Relaxed point defects in Sr8Mn2FeN8 (C2/m)

Each is one defect in a periodic cell, named by the atoms that it adds and removes. Nearby atoms may have rearranged, and its site needn't be the most stable one. Unless it was free, the lattice is the bulk crystal's, which may come from another functional.

One N vacancy (Fe4Mn8N31Sr32, net moment 1 μB), relaxed in r2SCAN:
75
Lattice="-7.2742 -2.6534 -7.2238 0 -10.6137 0 -4.1979 -21.2273 14.4598" pbc="T T T"
Sr -6.245 -13.266 -4.101
Sr -6.434 -7.962 -3.876
N -6.363 -15.88 -3.528
N -6.369 -10.654 -3.533
N -3.542 -10.624 -2.406
N -3.522 -5.298 -2.394
Sr -3.1 -7.964 -2.23
Sr -3.086 -2.651 -2.232
Mn -5.255 -10.651 -2.149
Mn -5.25 -5.269 -2.143
Sr -8.338 -16.02 -1.76
Sr -8.346 -10.515 -1.766
N -8.423 -18.577 -1.62
N -5.9 -15.904 -0.552
N -5.91 -10.631 -0.573
Sr -6.148 -18.569 -0.251
Sr -6.105 -13.274 -0.19
Fe -9.358 -18.579 -0.033
Fe -0.016 -5.302 0.036
Sr -3.193 -10.612 0.218
Sr -3.207 -5.31 0.217
N -3.506 -13.261 0.528
N -3.497 -7.967 0.512
N -0.883 -10.613 1.479
N -0.964 -5.307 1.603
Sr -1.035 -13.246 1.758
Sr -1.049 -7.981 1.755
Mn -4.138 -18.593 2.11
Mn -4.112 -13.248 2.138
Sr -6.332 -21.244 2.168
Sr -6.31 -15.905 2.183
N -5.863 -18.575 2.357
N -5.82 -13.267 2.4
Sr -8.499 -18.574 3.326
Sr -8.535 -23.881 3.419
N -3.026 -18.595 3.502
N -2.993 -13.244 3.521
N -8.463 -21.211 3.711
N -8.43 -15.935 3.724
Sr -2.893 -15.921 3.77
Sr -3.091 -10.61 3.881
N -5.609 -21.226 4.811
N -5.64 -15.921 4.825
Sr -5.179 -18.575 5.005
Sr -5.155 -13.265 5.031
Mn -7.341 -21.217 5.078
Mn -7.327 -15.93 5.108
Sr -10.428 -26.541 5.447
Sr -10.422 -21.221 5.466
N -10.494 -23.885 5.581
N -10.578 -29.183 5.696
N -7.977 -26.546 6.663
N -7.968 -21.216 6.694
Sr -8.282 -29.205 6.974
Sr -8.242 -23.862 6.964
Fe -11.444 -23.886 7.143
Sr -5.316 -21.231 7.418
Fe -2.158 -21.221 7.403
Sr -5.275 -15.915 7.461
N -5.579 -23.892 7.741
N -5.603 -18.558 7.766
N -3.002 -15.922 8.763
N -3.079 -21.225 8.878
Sr -3.13 -23.907 8.965
Sr -3.133 -18.546 8.977
Mn -6.235 -29.177 9.339
Mn -6.221 -23.892 9.331
Sr -8.352 -31.814 9.416
Sr -8.348 -26.562 9.442
N -7.959 -29.187 9.604
N -7.963 -23.885 9.558
N -5.15 -29.179 10.733
N -5.129 -23.89 10.727
Sr -5.006 -21.229 11.046
Sr -5.034 -26.533 11.101
